Relaxed structures from a DFT study of gaseous nPrCHO; name: butanal

They can include metastable forms and fragments. An ion may have rearranged or come apart. Learned potentials proposed many of the starting structures.

The neutral form of the molecule with SMILES CCCC=O (4 C, 8 H and 1 O atoms, singlet), relaxed in ωB97X-D3(BJ):
13
pbc="F F F"
C -1.78 -0.054 -0.313
C -0.339 0.441 -0.408
C 0.624 -0.394 0.429
C 2.063 0.055 0.368
O 2.464 0.994 -0.274
H -2.456 0.564 -0.925
H -2.148 -0.021 0.726
H -1.871 -1.095 -0.664
H -0.273 1.493 -0.084
H 0 0.433 -1.457
H 0.333 -0.401 1.496
H 0.605 -1.459 0.126
H 2.777 -0.555 0.979

The cation of the molecule with SMILES CCCC=O (4 C, 8 H and 1 O atoms, charge +1, doublet), relaxed in ωB97X-D3(BJ):
13
pbc="F F F"
C -1.445 0.107 -0.473
C -0.423 -0.791 0.209
C 0.794 -0.061 0.781
C 1.544 0.671 -0.355
O 2.722 0.608 -0.499
H -2.332 -0.477 -0.757
H -1.064 0.546 -1.415
H -1.778 0.925 0.185
H -0.869 -1.282 1.094
H -0.096 -1.613 -0.449
H 1.515 -0.706 1.304
H 0.508 0.786 1.436
H 0.925 1.286 -1.064

The neutral form of the molecule with SMILES CCC[C]=O (4 C, 7 H and 1 O atoms, doublet), relaxed in ωB97X-D3(BJ):
12
pbc="F F F"
C -1.462 0.54 0.201
C -0.267 -0.165 -0.434
C 0.985 -0.048 0.435
C 2.208 -0.728 -0.15
O 2.299 -1.313 -1.169
H -1.261 1.605 0.345
H -2.351 0.45 -0.427
H -1.699 0.11 1.179
H -0.057 0.259 -1.42
H -0.492 -1.223 -0.596
H 1.264 0.996 0.608
H 0.833 -0.483 1.428

The anion of the molecule with SMILES CCC[C]=O (4 C, 7 H and 1 O atoms, charge -1, singlet), relaxed in ωB97X-D3(BJ):
12
pbc="F F F"
C 1.136 0.754 -0.5
C 0.639 -0.544 0.134
C -0.884 -0.625 0.114
C -1.55 0.399 1.12
O -2.649 0.813 0.74
H 0.832 0.813 -1.552
H 2.228 0.846 -0.455
H 0.693 1.607 0.021
H 1.099 -1.405 -0.37
H 0.959 -0.572 1.184
H -1.285 -0.474 -0.903
H -1.217 -1.613 0.467

The neutral form of the molecule with SMILES CC[CH]C=O (4 C, 7 H and 1 O atoms, doublet), relaxed in ωB97X-D3(BJ):
12
pbc="F F F"
C 1.636 -0.274 0.007
C 0.259 -0.171 -0.664
C -0.852 -0.279 0.315
C -1.868 0.715 0.454
O -1.91 1.743 -0.221
H 1.784 0.545 0.715
H 2.43 -0.225 -0.741
H 1.741 -1.216 0.552
H 0.161 0.769 -1.21
H 0.16 -0.985 -1.394
H -0.896 -1.147 0.969
H -2.644 0.524 1.218

The cation of the molecule with SMILES CC[CH]C=O (4 C, 7 H and 1 O atoms, charge +1, singlet), relaxed in ωB97X-D3(BJ):
12
pbc="F F F"
C 1.653 -0.884 -0.418
C 0.494 0.011 -0.258
C -0.621 -0.289 0.457
C -1.72 0.583 0.597
O -1.872 1.757 0.107
H 1.528 -1.833 0.101
H 2.553 -0.373 -0.056
H 1.824 -1.059 -1.486
H -1.126 2.078 -0.428
H 0.58 0.974 -0.764
H -0.71 -1.243 0.963
H -2.583 0.277 1.186

The anion of the molecule with SMILES CC[CH]C=O (4 C, 7 H and 1 O atoms, charge -1, singlet), relaxed in ωB97X-D3(BJ):
12
pbc="F F F"
C 1.531 -0.081 0.014
C 0.223 -0.383 -0.735
C -0.987 -0.428 0.158
C -1.597 0.726 0.599
O -1.289 1.931 0.344
H 1.423 0.868 0.545
H 2.394 -0.008 -0.665
H 1.741 -0.861 0.754
H 0.083 0.405 -1.488
H 0.335 -1.33 -1.283
H -1.375 -1.387 0.493
H -2.481 0.549 1.265
